Relaxed surfaces of RbCa5Nb4Ta2O19 (Pmc21)

Miller indices refer to the conventional cell with roughly a = 26.9 Å, b = 5.5 Å, c = 5.5 Å. A slab's termination, or an adsorbate's site, needn't be the most stable one. Unless it was free, the lattice is the bulk crystal's, which may come from another functional.

A (111) slab (30 Ca, 24 Nb, 114 O, 6 Rb and 12 Ta atoms, net moment 1.3 μB), relaxed in r2SCAN with the first 78 atoms held:
186
Lattice="7.8099 0 0 3.8682 27.208 0 0 0 29.1222" pbc="T T F"
O 5.286 6.796 12.158
O 8.385 19.791 12.298
O 6.886 4.429 12.378
O 5.26 20.491 12.383
O 8.63 6.715 12.719
O 3.043 8.471 12.689
O 6.949 8.84 12.708
Ta 4.983 9.078 12.781
Ta 8.915 9.082 12.753
Ca 3.196 21.974 12.774
Ca 7.041 21.966 12.834
O 9.06 10.844 12.869
O 5.34 23.654 12.853
O 8.439 24.325 12.974
Ca 6.724 25.977 12.986
Ca 10.578 25.969 13.037
O 4.846 10.799 13.178
O 9.06 13.872 13.309
O 4.571 0.355 13.444
O 1.472 1.034 13.518
O 4.846 13.827 13.617
Ta 4.983 15.59 13.725
Ta 8.915 15.594 13.698
O 6.949 15.839 13.723
O 3.043 16.198 13.81
O 5.286 17.954 13.777
O 2.99 19.575 13.786
Ca 7.138 2.666 13.92
Ca 3.173 2.657 13.979
O 1.392 4.199 13.966
O 4.517 4.895 14.083
O 9.085 21.798 14.125
O 8.63 17.873 14.337
Nb 4.946 19.756 14.28
Nb 8.866 19.758 14.265
Ca 7.001 6.867 14.388
Ca 3.032 6.858 14.452
O 10.819 24.104 14.497
O 5.025 8.192 14.61
O 8.896 8.556 14.664
O 6.886 20.161 14.66
O 4.517 21.702 14.788
Nb 4.955 23.704 14.843
Nb 8.857 23.704 14.847
O 5.369 25.699 14.904
O 6.951 0.135 14.967
Rb 3.079 12.057 15.165
Rb 6.961 12.053 15.188
O 6.899 23.314 15.197
O 5.217 2.451 15.265
Nb 1.087 0.42 15.412
Nb 4.988 0.419 15.416
O 8.635 25.606 15.543
O 6.932 4.679 15.572
O 8.896 15.555 15.679
O 5.025 15.92 15.731
O 3.03 0.694 15.863
O 0.649 2.355 15.928
Ca 7.001 17.253 15.894
Nb 1.078 4.366 15.993
Nb 4.998 4.368 15.979
O 1.418 6.236 16.023
Ca 3.032 17.243 15.958
O 3.018 3.869 16.243
O 4.517 19.231 16.162
O 9.202 19.931 16.247
O 4.762 6.154 16.583
O 6.985 7.91 16.553
O 3.08 8.279 16.572
Ta 5.047 8.522 16.618
Ta 8.925 8.518 16.645
Ca 7.138 21.414 16.639
O 5.192 10.283 16.734
Ca 3.173 21.405 16.698
O 9.282 23.093 16.718
O 4.571 23.765 16.838
Ca 6.71 25.409 16.902
Ca 10.666 25.416 16.85
O 8.905 16.839 8.154
O 5.105 16.936 8.202
Ca 7.03 18.08 8.4
Ca 3.166 18.106 8.46
O 4.279 20.244 8.545
O 9.021 21.018 8.655
Ca 10.872 22.337 8.961
Ca 7.261 22.505 9.049
O 9.154 23.911 9.046
O 5.211 14.214 9.648
O 5.247 1.82 9.791
O 8.817 14.264 9.816
Ta 5.071 15.965 9.862
Ta 8.949 16.029 9.878
O 6.887 20.047 9.876
O 3.106 16.267 9.992
O 6.994 16.617 10.11
O 9.357 18.5 10.131
O 5.193 22.337 10.134
Ca 3.332 3.158 10.215
Ca 6.969 3.332 10.184
O 5.128 4.685 10.21
O 8.213 5.435 10.291
Nb 4.984 20.259 10.293
Nb 8.932 20.293 10.415
O 6.886 24.506 10.526
O 4.734 18.42 10.561
Ca 7.019 7.531 10.748
Ca 3.137 7.579 10.692
O 2.972 20.789 10.826
Nb 8.908 24.291 10.835
O 8.96 8.667 10.851
O 4.956 8.946 10.854
Nb 5.024 24.236 10.932
O 8.411 22.252 11.046
O 2.99 0.819 11.09
O 9.11 26.225 11.129
Rb 3.112 12.728 11.346
O 10.8 23.906 11.335
Nb 4.991 0.953 11.403
O 1.275 3.02 11.379
Rb 7.022 12.701 11.358
Nb 1.107 0.919 11.558
O 2.978 5.269 11.642
O 4.772 26.174 11.57
O 4.988 16.104 11.871
O 8.938 16.447 11.917
O 6.924 1.158 11.971
Nb 1.078 4.98 11.99
Ca 3.093 17.778 12.035
Nb 5.003 4.938 12.093
Ca 6.925 17.797 12.119
O 4.541 2.876 12.175
O 8.782 10.248 17.053
O 5.446 0.419 17.336
O 4.643 27.014 17.296
O 3.062 15.521 17.422
O 6.961 15.525 17.431
Ta 8.911 15.341 17.678
Ta 5.017 15.414 17.731
O 6.935 18.957 17.673
O 5.384 3.69 17.814
Ca 7.074 2.02 17.92
Ca 3.196 2.055 17.87
O 0.675 4.36 17.961
Nb 4.981 18.971 18.088
Nb 8.925 19.067 18.09
O 5.159 21.159 18.062
Ca 6.841 6.191 18.305
Ca 3.15 6.162 18.385
O 3.049 19.163 18.388
O 6.954 23.398 18.364
O 1.114 7.583 18.46
O 5.055 8.013 18.518
O 5.011 13.79 18.49
O 8.915 13.753 18.508
O 8.918 17.101 18.484
O 8.662 21.085 18.529
O 9.275 25.103 18.648
O 5.013 17.062 18.709
Nb 4.946 23.005 18.659
Nb 8.89 22.965 18.816
O 6.97 26.765 18.84
O 10.879 22.795 19.073
Rb 6.975 11.499 19.214
O 1.272 1.865 19.293
Rb 3.04 11.575 19.319
Nb 4.933 27.044 19.33
O 3.076 3.947 19.425
O 4.8 24.986 19.392
Nb 8.869 27.069 19.409
O 4.772 1.743 19.634
O 10.855 27.17 19.708
Nb 5.086 3.823 19.777
Nb 1.098 3.884 19.785
O 5.101 5.756 19.902
O 6.978 3.512 20.08
Ta 1.118 7.838 20.345
O 1.095 5.646 20.439
Ta 5.029 7.96 20.391
O 3.093 7.522 20.531
O 8.97 9.605 20.513
Ca 6.956 24.826 20.492
O 6.976 7.593 20.574
O 8.664 23.345 20.62
Ca 10.523 24.808 20.592
O 4.998 9.694 20.755
O 8.661 26.217 21.04

A (011) slab (30 Ca, 24 Nb, 114 O, 6 Rb and 12 Ta atoms, net moment 2 μB), relaxed in r2SCAN with the first 83 atoms held:
186
Lattice="7.8099 0 0 0 26.9264 0 0 0 27.6734" pbc="T T F"
Ca 6.71 0 11.716
O 4.571 1.636 11.889
O 1.472 2.318 11.866
O 1.392 5.515 11.855
O 4.517 6.22 11.871
Ca 7.001 8.216 11.89
O 5.025 9.559 11.919
O 1.086 9.927 11.92
Rb 3.079 13.463 11.914
Rb 6.961 13.463 11.937
O 1.086 17 11.92
O 5.025 17.367 11.919
Ca 7.001 18.71 11.89
O 4.517 20.706 11.871
O 1.392 21.412 11.855
O 1.472 24.608 11.866
O 4.571 25.29 11.889
Ca 7.138 3.991 12.029
Ca 3.032 8.216 11.954
Ca 3.032 18.71 11.954
Ca 7.138 22.935 12.029
Ca 3.173 3.991 12.089
Ca 3.173 22.935 12.089
O 6.951 1.636 13.429
O 5.217 3.972 13.391
O 6.932 6.22 13.375
O 6.932 20.706 13.375
O 5.217 22.955 13.391
O 6.951 25.29 13.429
O 1.501 0 13.602
O 1.418 7.826 13.598
O 1.418 19.101 13.598
O 5.192 11.933 13.721
O 5.192 14.993 13.721
Nb 1.087 1.982 13.828
Nb 4.988 1.982 13.832
Nb 1.078 5.971 13.837
Nb 4.998 5.971 13.822
O 3.08 9.927 13.848
O 3.08 17 13.848
Nb 1.078 20.955 13.837
Nb 4.998 20.955 13.822
Nb 1.087 24.944 13.828
Nb 4.988 24.944 13.832
O 6.985 9.559 13.883
Ta 1.115 10.173 13.886
Ta 5.047 10.173 13.859
Ta 1.115 16.753 13.886
Ta 5.047 16.753 13.859
O 6.985 17.367 13.883
O 0.978 11.933 14.033
O 0.978 14.993 14.033
O 0.649 3.972 14.061
O 0.649 22.955 14.061
O 4.766 0 14.248
O 3.03 2.318 14.235
O 3.018 5.515 14.155
O 4.762 7.826 14.164
O 4.762 19.101 14.164
O 3.018 21.412 14.155
O 3.03 24.608 14.235
Ca 2.841 0 15.621
Ca 6.798 0 15.569
O 0.703 1.636 15.794
O 5.414 2.318 15.771
O 5.334 5.515 15.76
O 0.649 6.22 15.776
Ca 3.133 8.216 15.794
O 1.157 9.559 15.824
O 5.028 9.927 15.825
Rb 3.093 13.463 15.842
Rb 7.021 13.463 15.819
O 5.028 17 15.825
O 1.157 17.367 15.824
Ca 3.133 18.71 15.794
O 0.649 20.706 15.776
O 5.334 21.412 15.76
O 5.414 24.608 15.771
O 0.703 25.29 15.794
Ca 3.27 3.991 15.934
Ca 6.974 8.216 15.859
Ca 6.974 18.71 15.859
Ca 3.27 22.935 15.934
O 5.272 24.323 8.05
O 5.262 2.58 8.064
O 5.144 5.506 8.086
O 0.436 6.202 8.067
O 1.211 9.468 8.135
O 4.988 9.586 8.095
O 4.987 17.329 8.1
O 1.21 17.437 8.137
O 0.434 20.675 8.064
O 5.144 21.396 8.076
Ca 6.995 4.123 8.238
Ca 3.126 8.307 8.173
Ca 3.122 18.604 8.171
Ca 7.003 22.775 8.186
Ca 3.361 3.962 8.294
Ca 7.08 8.294 8.259
Rb 3.242 13.457 8.315
Ca 7.071 18.601 8.252
Ca 3.375 22.948 8.26
O 3.011 6.257 9.444
O 3.012 20.649 9.444
O 1.325 22.933 9.391
O 3.006 1.748 9.488
O 1.323 3.965 9.465
O 3.021 25.134 9.47
Nb 5.012 1.943 9.784
Nb 1.108 5.978 9.827
O 1.462 11.948 9.818
O 1.463 14.965 9.83
Nb 1.107 20.92 9.816
Nb 5.035 24.955 9.77
O 5.239 26.911 9.803
Nb 5.048 5.956 9.94
O 5.499 7.767 9.907
Ta 1.184 10.207 9.92
Ta 5.043 10.15 9.925
Ta 1.184 16.706 9.924
Ta 5.041 16.766 9.933
O 5.506 19.153 9.912
Nb 5.056 20.965 9.934
Nb 1.144 24.924 9.888
Nb 1.132 1.918 9.951
O 7.015 9.995 9.984
O 4.793 11.902 10.026
O 4.79 15.015 10.035
O 7.014 16.917 9.987
O 3.097 9.5 10.068
O 3.095 17.417 10.07
O 0.913 26.922 10.238
O 6.938 2.217 10.313
O 4.546 3.938 10.283
O 6.902 5.406 10.267
O 0.81 7.776 10.321
O 0.816 19.133 10.326
O 6.91 21.512 10.256
O 4.545 22.971 10.276
O 6.935 24.649 10.312
Ca 2.949 26.897 11.608
Ca 7.076 3.96 16.069
Ca 7.085 22.838 16.087
O 3.085 1.624 17.341
O 3.063 6.165 17.323
O 3.069 20.636 17.253
O 3.089 25.201 17.342
O 1.305 22.915 17.414
O 5.409 26.888 17.393
O 1.305 3.962 17.456
O 5.256 7.916 17.616
O 7 17.268 17.595
O 3.097 17.357 17.562
Nb 1.105 5.989 17.678
Nb 5.081 5.995 17.668
O 3.139 9.522 17.688
O 6.999 9.902 17.655
Ta 5.037 10.058 17.683
Nb 5.044 20.787 17.729
Nb 1.065 24.805 17.714
Nb 1.048 1.997 17.766
Ta 1.158 17.169 17.842
Nb 1.116 20.663 17.755
O 4.78 22.895 17.849
Nb 4.977 2.045 17.868
O 4.717 3.928 17.865
Ta 1.161 9.73 17.889
Ta 5.032 17.136 17.855
O 6.984 20.96 17.941
Nb 5.007 24.79 17.862
O 6.979 5.67 17.999
O 4.791 11.803 18.035
O 6.993 24.675 18.147
O 6.979 2.182 18.164
O 0.912 26.886 18.171
O 0.989 7.876 18.384
O 5.041 18.979 18.507
O 1.265 15.57 18.613
O 1.153 18.931 18.687
O 4.917 15.678 18.847
O 1.341 11.141 18.95
Ca 3.079 26.879 19.23
Ca 6.629 26.886 19.353
O 4.775 1.409 19.6
O 4.782 25.428 19.59
Rb 3.05 13.577 19.662

A (011) slab (30 Ca, 24 Nb, 114 O, 6 Rb and 12 Ta atoms), relaxed in r2SCAN with the first 84 atoms held:
186
Lattice="7.8099 0 0 0 26.9264 0 0 0 27.7666" pbc="T T F"
O 0.629 1.636 11.807
O 5.34 2.318 11.784
O 5.26 5.515 11.772
O 0.575 6.22 11.788
Ca 3.06 8.216 11.807
O 1.083 9.559 11.837
O 4.954 9.927 11.838
Rb 6.948 13.463 11.831
O 4.954 17 11.838
O 1.083 17.367 11.837
Ca 3.06 18.71 11.807
O 0.575 20.706 11.788
O 5.26 21.412 11.772
O 5.34 24.608 11.784
O 0.629 25.29 11.807
Ca 3.196 3.991 11.947
Ca 6.9 8.216 11.872
Rb 3.02 13.463 11.855
Ca 6.9 18.71 11.872
Ca 3.196 22.935 11.947
Ca 7.041 3.991 12.007
Ca 7.041 22.935 12.007
O 3.009 1.636 13.346
O 1.276 3.972 13.309
O 2.99 6.22 13.293
O 2.99 20.706 13.293
O 1.276 22.955 13.309
O 3.009 25.29 13.346
O 5.369 0 13.52
O 5.286 7.826 13.516
O 5.286 19.101 13.516
O 1.25 11.933 13.638
O 1.25 14.993 13.638
Nb 1.047 1.982 13.749
Nb 4.955 1.982 13.746
Nb 1.056 5.971 13.74
Nb 1.056 20.955 13.74
Nb 1.047 24.944 13.749
Nb 4.955 24.944 13.746
Nb 4.946 5.971 13.755
O 3.043 9.559 13.8
O 6.949 9.927 13.766
Ta 1.105 10.173 13.776
Ta 4.983 10.173 13.804
Ta 1.105 16.753 13.776
Ta 4.983 16.753 13.804
O 6.949 17 13.766
O 3.043 17.367 13.8
Nb 4.946 20.955 13.755
O 4.517 3.972 13.979
O 4.846 11.933 13.95
O 4.846 14.993 13.95
O 4.517 22.955 13.979
O 6.886 5.515 14.073
O 0.82 7.826 14.082
O 0.82 19.101 14.082
O 6.886 21.412 14.073
O 0.825 0 14.165
O 6.899 2.318 14.153
O 6.899 24.608 14.153
Ca 2.856 0 15.487
Ca 6.71 0 15.539
O 4.571 1.636 15.712
O 1.472 2.318 15.689
O 1.392 5.515 15.677
O 4.517 6.22 15.693
Ca 7.001 8.216 15.712
O 5.025 9.559 15.742
O 1.086 9.927 15.742
Rb 3.079 13.463 15.736
O 1.086 17 15.742
O 5.025 17.367 15.742
Ca 7.001 18.71 15.712
O 4.517 20.706 15.693
O 1.392 21.412 15.677
O 1.472 24.608 15.689
O 4.571 25.29 15.712
Ca 3.032 8.216 15.777
Rb 6.961 13.463 15.76
Ca 3.032 18.71 15.777
Ca 3.173 3.991 15.912
Ca 7.138 3.991 15.852
Ca 3.173 22.935 15.912
Ca 7.138 22.935 15.852
Rb 7.023 13.46 8.074
O 0.878 11.176 8.805
O 0.878 15.731 8.831
O 1.183 7.843 9.24
O 1.182 19.082 9.245
O 6.847 1.846 9.53
O 4.871 3.982 9.522
O 6.854 6.008 9.518
O 5.217 11.685 9.475
O 5.217 15.24 9.477
O 6.854 20.919 9.518
O 4.87 22.945 9.52
O 6.847 25.079 9.532
O 1.172 -0.001 9.684
Ta 1.056 9.703 9.783
Ta 1.056 17.218 9.79
Nb 0.955 1.974 9.912
Nb 4.932 2.062 9.892
Nb 4.964 5.904 9.919
Nb 0.972 5.964 9.922
O 3.032 9.799 9.948
O 3.032 17.129 9.945
Nb 0.973 20.96 9.922
Nb 4.965 21.022 9.919
Nb 4.932 24.864 9.893
Nb 0.955 24.951 9.913
O 6.895 9.481 9.988
Ta 4.986 9.982 9.966
Ta 4.987 16.944 9.966
O 6.895 17.447 9.985
O 4.797 -0.001 10.13
O 0.865 3.991 10.087
O 4.816 7.84 10.061
O 4.816 19.088 10.063
O 0.865 22.935 10.087
O 2.945 2.094 10.201
O 2.928 5.851 10.23
O 2.929 21.076 10.23
O 2.945 24.831 10.203
Ca 2.841 0 11.489
Ca 6.736 0.001 11.456
O 5.193 3.954 17.131
O 5.193 22.973 17.131
O 6.963 1.607 17.212
O 6.934 6.272 17.183
O 6.934 20.654 17.183
O 6.962 25.32 17.212
O 1.54 0 17.353
O 1.507 7.765 17.436
O 1.507 19.161 17.436
O 6.97 9.482 17.604
O 5.3 11.908 17.628
O 5.3 15.018 17.627
O 6.97 17.444 17.604
Nb 1.08 1.979 17.687
Nb 5.015 1.978 17.692
Nb 5.047 5.96 17.658
O 3.052 10.012 17.669
Ta 1.058 10.217 17.743
Ta 5.049 10.158 17.735
Ta 1.058 16.709 17.742
Ta 5.05 16.768 17.734
O 3.052 16.914 17.669
Nb 5.047 20.966 17.658
Nb 1.08 24.947 17.687
Nb 5.014 24.949 17.692
Nb 1.129 5.959 17.755
O 4.593 7.765 17.845
O 4.593 19.161 17.845
Nb 1.129 20.967 17.755
O 0.604 3.924 17.866
O 0.786 11.956 17.855
O 0.786 14.97 17.854
O 0.604 23.002 17.866
O 3.016 5.413 18.044
O 3.016 21.514 18.043
O 3.046 2.292 18.109
O 3.046 24.634 18.109
O 4.787 0 18.181
Ca 2.659 0 19.392
Ca 6.86 -0.001 19.388
Ca 3.051 8.46 19.414
Rb 6.821 13.464 19.381
Ca 3.052 18.465 19.414
O 0.737 1.538 19.519
O 5.501 2.453 19.498
O 5.396 5.466 19.488
O 0.552 6.126 19.533
Ca 6.986 8.169 19.455
O 1.046 9.47 19.525
O 1.046 17.456 19.525
Ca 6.986 18.756 19.455
O 0.552 20.8 19.533
O 5.396 21.461 19.488
O 5.501 24.473 19.498
O 0.738 25.388 19.519
O 5.082 9.614 19.571
O 5.083 17.312 19.57
Ca 3.672 3.935 19.71
Ca 3.672 22.992 19.709
Ca 7.198 4.033 19.789
Ca 7.198 22.894 19.788

A (011) slab (30 Ca, 24 Nb, 114 O, 6 Rb and 12 Ta atoms, net moment 1.4 μB), relaxed in r2SCAN with the first 83 atoms held:
186
Lattice="7.8099 0 0 0 26.9264 0 0 0 27.649" pbc="T T F"
Ca 6.71 0 11.716
O 4.571 1.636 11.889
O 1.472 2.318 11.866
O 1.392 5.515 11.855
O 4.517 6.22 11.871
Ca 7.001 8.216 11.89
O 5.025 9.559 11.919
O 1.086 9.927 11.92
Rb 3.079 13.463 11.914
Rb 6.961 13.463 11.937
O 1.086 17 11.92
O 5.025 17.367 11.919
Ca 7.001 18.71 11.89
O 4.517 20.706 11.871
O 1.392 21.412 11.855
O 1.472 24.608 11.866
O 4.571 25.29 11.889
Ca 7.138 3.991 12.029
Ca 3.032 8.216 11.954
Ca 3.032 18.71 11.954
Ca 7.138 22.935 12.029
Ca 3.173 3.991 12.089
Ca 3.173 22.935 12.089
O 6.951 1.636 13.429
O 5.217 3.972 13.391
O 6.932 6.22 13.375
O 6.932 20.706 13.375
O 5.217 22.955 13.391
O 6.951 25.29 13.429
O 1.501 0 13.602
O 1.418 7.826 13.598
O 1.418 19.101 13.598
O 5.192 11.933 13.721
O 5.192 14.993 13.721
Nb 1.087 1.982 13.828
Nb 4.988 1.982 13.832
Nb 1.078 5.971 13.837
Nb 4.998 5.971 13.822
O 3.08 9.927 13.848
O 3.08 17 13.848
Nb 1.078 20.955 13.837
Nb 4.998 20.955 13.822
Nb 1.087 24.944 13.828
Nb 4.988 24.944 13.832
O 6.985 9.559 13.883
Ta 1.115 10.173 13.886
Ta 5.047 10.173 13.859
Ta 1.115 16.753 13.886
Ta 5.047 16.753 13.859
O 6.985 17.367 13.883
O 0.978 11.933 14.033
O 0.978 14.993 14.033
O 0.649 3.972 14.061
O 0.649 22.955 14.061
O 4.766 0 14.248
O 3.03 2.318 14.235
O 3.018 5.515 14.155
O 4.762 7.826 14.164
O 4.762 19.101 14.164
O 3.018 21.412 14.155
O 3.03 24.608 14.235
Ca 2.841 0 15.621
Ca 6.798 0 15.569
O 0.703 1.636 15.794
O 5.414 2.318 15.771
O 5.334 5.515 15.76
O 0.649 6.22 15.776
Ca 3.133 8.216 15.794
O 1.157 9.559 15.824
O 5.028 9.927 15.825
Rb 3.093 13.463 15.842
Rb 7.021 13.463 15.819
O 5.028 17 15.825
O 1.157 17.367 15.824
Ca 3.133 18.71 15.794
O 0.649 20.706 15.776
O 5.334 21.412 15.76
O 5.414 24.608 15.771
O 0.703 25.29 15.794
Ca 3.27 3.991 15.934
Ca 6.974 8.216 15.859
Ca 6.974 18.71 15.859
Ca 3.27 22.935 15.934
O 5.25 24.306 8.048
O 5.248 2.599 8.063
O 5.15 5.538 8.081
O 0.456 6.196 8.064
O 1.195 9.451 8.128
O 4.984 9.574 8.079
O 4.982 17.341 8.081
O 1.194 17.461 8.129
O 0.451 20.697 8.065
O 5.145 21.367 8.075
Ca 6.99 4.12 8.236
Ca 3.116 8.265 8.187
Ca 3.113 18.651 8.185
Ca 6.988 22.787 8.205
Ca 3.354 3.959 8.282
Ca 7.078 8.21 8.272
Ca 7.07 18.694 8.267
Ca 3.359 22.957 8.257
Rb 3.169 13.462 8.389
Rb 6.997 13.462 8.617
O 3.011 1.754 9.507
O 1.328 3.98 9.501
O 3.012 6.268 9.454
O 3.008 20.641 9.458
O 1.323 22.925 9.453
O 3.029 25.15 9.505
O 1.311 11.949 9.741
Nb 5.004 1.945 9.785
Nb 1.109 5.965 9.843
O 1.311 14.967 9.752
Nb 1.105 20.942 9.838
Nb 5.015 24.965 9.769
O 5.251 26.917 9.792
Nb 1.125 1.934 9.945
Nb 5.035 5.953 9.946
O 5.463 7.798 9.912
Ta 5.043 10.116 9.913
Ta 1.162 10.166 9.921
O 4.906 11.913 9.917
O 4.903 15.006 9.926
Ta 1.161 16.751 9.925
Ta 5.04 16.804 9.918
O 5.462 19.122 9.914
Nb 5.036 20.967 9.944
Nb 1.124 24.941 9.885
O 7.007 9.981 9.957
O 7.006 16.935 9.958
O 3.092 9.547 10.052
O 3.09 17.373 10.054
O 0.893 0 10.219
O 6.937 2.238 10.3
O 4.555 3.956 10.278
O 6.903 5.446 10.273
O 0.825 7.808 10.307
O 0.824 19.107 10.311
O 6.903 21.472 10.269
O 4.544 22.956 10.268
O 6.925 24.635 10.3
Ca 2.941 26.897 11.605
Ca 7.084 3.95 16.049
Ca 7.099 23.003 16.076
O 3.066 6.076 17.305
O 3.068 20.817 17.286
O 5.453 0.021 17.406
O 3.094 1.61 17.36
O 1.319 3.944 17.412
O 1.354 22.972 17.447
O 3.118 25.336 17.354
O 5.184 7.873 17.507
O 1.23 11.809 17.538
O 1.235 15.095 17.505
O 5.192 19.039 17.519
Nb 1.122 6.053 17.634
Nb 1.133 20.837 17.644
Nb 5.123 5.99 17.662
Ta 1.154 10.064 17.673
Ta 5.036 10.139 17.695
Ta 1.153 16.837 17.665
Ta 5.034 16.776 17.694
Nb 5.132 20.923 17.66
Nb 1.034 2.014 17.763
O 4.96 11.879 17.815
O 4.949 15.034 17.797
Nb 1.114 24.873 17.792
Nb 4.966 2.041 17.873
O 4.716 3.915 17.868
O 3.1 9.671 17.902
O 7 9.854 17.884
O 7.001 17.043 17.884
O 3.094 17.243 17.904
O 4.687 22.99 17.881
Nb 5.013 24.846 17.882
O 6.997 5.609 18.001
O 1.006 7.862 18.016
O 0.985 19.043 18.028
O 6.994 21.312 17.99
O 6.962 24.716 18.09
O 0.919 0.003 18.176
O 6.994 2.202 18.193
Ca 3.075 26.908 19.297
Ca 6.649 26.902 19.388
O 4.785 1.439 19.614
O 4.799 25.488 19.619

A (311) slab (30 Ca, 24 Nb, 114 O, 6 Rb and 12 Ta atoms, net moment 1.2 μB), relaxed in r2SCAN with the first 80 atoms held:
186
Lattice="7.8099 0 0 3.7947 29.3642 0 0 0 28.6207" pbc="T T F"
O 6.932 1.598 12.145
O 5.025 5.241 12.142
Ca 3.06 15.202 12.185
Ca 6.9 15.176 12.245
O 1.086 5.578 12.29
O 8.385 19.785 12.289
O 9.06 11.063 12.381
Nb 1.078 1.185 12.47
Nb 4.998 1.191 12.456
O 4.497 25.794 12.535
O 3.018 0.64 12.579
O 6.877 22.179 12.641
O 4.846 10.938 12.668
O 9.208 26.428 12.786
Nb 4.915 21.701 12.872
Nb 8.824 21.703 12.869
O 1.418 2.982 12.99
O 8.385 17.04 12.964
O 2.957 21.232 13.108
Ta 4.983 12.61 13.235
Ta 8.915 12.621 13.21
O 5.26 17.693 13.231
O 6.949 12.852 13.299
O 4.762 2.756 13.509
O 3.043 13.175 13.477
O 9.237 23.61 13.453
Ca 7.064 27.898 13.602
Rb 3.079 8.823 13.695
Rb 6.961 8.814 13.716
Ca 10.91 27.874 13.658
O 6.985 4.457 13.943
O 5.286 14.878 13.908
O 6.877 25.18 13.946
Ca 3.196 19.02 13.999
O 4.693 23.353 14.045
O 5.334 0 14.05
O 3.08 4.808 14.058
Ca 7.041 18.996 14.054
Ta 1.115 5.019 14.191
Ta 5.047 5.03 14.166
O 0.649 0.641 14.346
O 2.99 16.439 14.344
O 8.63 14.652 14.427
O 5.34 20.62 14.517
Nb 4.915 25.336 14.454
Nb 8.824 25.338 14.45
O 5.192 6.699 14.741
O 8.439 21.236 14.81
O 5.144 27.336 14.843
Nb 4.946 16.483 14.867
Nb 8.866 16.489 14.853
O 0.978 6.575 15.027
O 10.767 25.483 14.958
O 8.896 12.063 15.111
Ca 6.974 2.438 15.219
Ca 3.133 2.463 15.16
O 5.025 12.401 15.257
O 6.886 16.775 15.34
O 9.085 18.495 15.255
Ca 6.724 22.826 15.256
Ca 10.578 22.805 15.304
O 8.385 27.069 15.458
O 3.063 0.041 15.726
O 1.157 3.683 15.723
Ca 3.032 13.618 15.825
Ca 7.001 13.644 15.766
O 5.028 4.02 15.87
O 4.517 18.228 15.87
O 5.192 9.505 15.962
Nb 4.924 28.998 16.037
O 8.439 24.236 16.115
Nb 8.814 28.992 16.05
O 8.788 9.381 16.248
O 3.009 20.622 16.221
O 10.754 28.447 16.16
Nb 4.955 20.145 16.45
O 5.34 24.871 16.366
O 4.517 15.482 16.545
Nb 8.857 20.143 16.453
O 5.359 1.424 16.571
O 8.882 15.339 8.172
O 5.074 15.445 8.277
Ca 7.007 16.491 8.736
Ca 3.102 16.468 8.765
O 5.17 12.449 8.887
O 4.724 21.449 8.875
O 8.818 12.436 9.086
O 10.694 23.674 9.245
Nb 4.823 23.186 9.392
O 5.172 28.261 9.378
O 4.287 18.371 9.482
Nb 8.814 23.352 9.549
Ta 5.048 14.062 9.605
Ta 8.927 14.119 9.631
O 6.879 22.952 9.62
O 9.021 19.119 9.671
O 3.086 14.318 9.822
O 5.224 25.215 9.902
O 6.978 14.602 10.004
Ca 7.3 0.074 10.11
Ca 3.108 0.283 10.139
Rb 6.984 10.588 10.117
Rb 3.098 10.682 10.058
Ca 3.168 20.328 10.136
Ca 7.08 20.571 10.354
O 10.749 26.915 10.37
O 3.108 6.11 10.469
O 7.01 6.081 10.452
O 1.15 8.373 10.495
O 9.311 16.376 10.538
O 8.558 24.992 10.463
O 1.263 1.562 10.581
Ta 1.207 6.61 10.614
Ta 5.104 6.575 10.643
O 6.865 17.964 10.688
O 9.158 21.851 10.708
Nb 4.961 26.959 10.669
O 5.079 8.338 10.776
Nb 8.863 27.007 10.809
O 4.432 2.179 10.869
O 4.787 16.149 11.018
Nb 4.984 18.007 11.183
Nb 8.927 18.076 11.238
O 9.047 28.974 11.212
O 4.53 22.92 11.299
O 6.83 27.091 11.345
O 4.983 13.563 11.571
O 5.17 20.078 11.627
Ca 3.162 3.862 11.72
Ca 7.042 3.936 11.724
O 8.923 13.91 11.719
Ca 6.597 24.435 11.704
Ca 10.643 24.55 11.7
O 2.956 18.391 11.802
O 4.45 28.594 11.953
Ta 8.927 11.09 16.723
Ta 5.057 11.162 16.707
O 6.909 19.673 16.683
O 3.102 11.16 16.911
O 9.213 16.293 16.912
O 5.378 22.06 16.925
O 7.009 11.45 17.048
O 0.805 1.119 17.091
Rb 3.19 7.007 17.083
Rb 6.995 6.927 17.234
Ca 10.918 26.33 17.249
Ca 7.04 26.226 17.27
O 3.128 3.009 17.54
O 10.835 23.573 17.517
O 7.059 3.342 17.576
O 9.228 13.05 17.599
Ca 7.114 17.444 17.563
O 8.612 21.798 17.588
O 5.212 27.716 17.587
Ta 1.215 3.612 17.823
Ta 5.085 3.55 17.857
O 4.927 13.011 17.893
O 7.117 14.915 17.921
Ca 3.358 17.588 17.877
O 8.457 28.3 17.859
O 9.347 19.141 18.042
Nb 8.816 23.807 18.101
O 1.324 5.35 18.185
Nb 9.073 14.805 18.195
Nb 4.899 23.796 18.225
Nb 5.04 14.911 18.344
O 4.633 19.719 18.289
O 4.963 5.222 18.457
O 6.848 23.806 18.459
O 9.06 25.636 18.574
Ca 2.924 21.207 18.681
O 3.018 15.233 18.823
O 5.371 16.721 18.826
Ca 6.582 21.332 18.752
O 4.548 25.466 19.021
Ca 7.223 1.29 19.078
O 5.17 2.354 19.318
O 1.191 2.667 19.445
O 10.76 27.644 19.43
Ca 3.121 1.41 19.519
O 4.681 22.436 19.489
Nb 5.014 27.517 19.48
Nb 8.78 27.639 19.594
O 6.874 26.936 19.653
O 5.142 29.227 20.036
O 8.472 29.109 20.533
